Relaxed point defects in Ti3NbC2 (R-3m)

Each is one defect in a periodic cell, named by the atoms that it adds and removes. Nearby atoms may have rearranged, and its site needn't be the most stable one. Unless it was free, the lattice is the bulk crystal's, which may come from another functional.

One interstitial Cl atom (C24ClNb12Ti36), relaxed in LDA with the lattice free:
73
Lattice="-3.0479 -1.7597 9.6118 -9.1651 5.2947 -0.004 -9.1623 -5.2898 -0.0079" pbc="T T T"
C -13.755 -2.633 -0.008
C -10.695 -2.635 0
C -7.638 -2.627 0
C -15.272 0.016 -0.004
C -9.174 0.011 -0.004
C -7.645 2.662 0.004
Ti -4.632 -0.844 1.02
Ti -1.492 -0.846 1.032
Ti -12.225 1.727 1.016
Ti -9.16 -3.525 1.125
Ti -16.811 -0.854 1.121
Ti -13.734 -0.864 1.115
Ti -10.714 -0.866 1.118
Ti -7.631 -0.855 1.119
Ti -6.123 1.761 1.122
Nb -12.228 -3.519 1.154
Nb -6.105 -3.51 1.152
Nb -9.177 1.776 1.158
Cl -3.066 -1.755 2.402
Nb -9.189 -5.291 3.644
Nb -12.231 0.013 3.637
Nb -6.12 0.008 3.641
Ti -7.648 -2.652 3.67
Ti -13.745 -2.639 3.673
Ti -10.725 -2.641 3.676
Ti -15.298 0.019 3.666
Ti -9.174 0.023 3.677
Ti -7.666 2.639 3.68
Ti -4.64 -2.664 3.772
Ti -3.071 0.057 3.783
Ti -10.664 2.628 3.779
C -9.187 -3.521 4.796
C -6.158 -3.541 4.828
C -16.821 -0.878 4.792
C -13.764 -0.871 4.791
C -10.704 -0.872 4.799
C -7.652 -0.878 4.795
C -6.123 1.773 4.803
C -10.702 -6.164 4.881
C -12.236 -3.486 4.85
C -4.609 -0.87 4.877
C -12.236 1.76 4.873
C -9.152 1.753 4.854
Ti -7.663 -4.41 5.936
Ti -12.233 -1.746 5.948
Ti -13.771 -4.37 5.967
Ti -10.705 -4.375 5.971
Ti -18.319 -1.766 5.967
Nb -15.29 -1.751 5.97
Nb -9.177 -1.76 5.974
Ti -6.157 -1.769 5.958
Ti -13.788 0.869 5.954
Ti -10.685 0.865 5.971
Ti -7.644 0.885 5.952
Nb -3.081 -1.764 6.068
Nb -6.098 -3.506 8.347
Nb -12.216 -3.514 8.433
Ti -9.188 -3.499 8.436
Ti -16.802 -0.891 8.432
Ti -13.736 -0.896 8.436
Ti -7.659 -0.841 8.44
Nb -9.167 1.784 8.437
Ti -10.678 -6.15 8.471
Ti -15.274 -3.52 8.455
Ti -10.701 -0.861 8.459
Ti -4.556 -0.844 8.457
Ti -12.187 1.793 8.453
C -7.64 -4.396 9.526
C -6.109 -1.736 9.538
C -13.735 0.894 9.534
C -12.184 -7.019 9.579
C -15.271 -1.78 9.553
C -9.193 -1.729 9.557
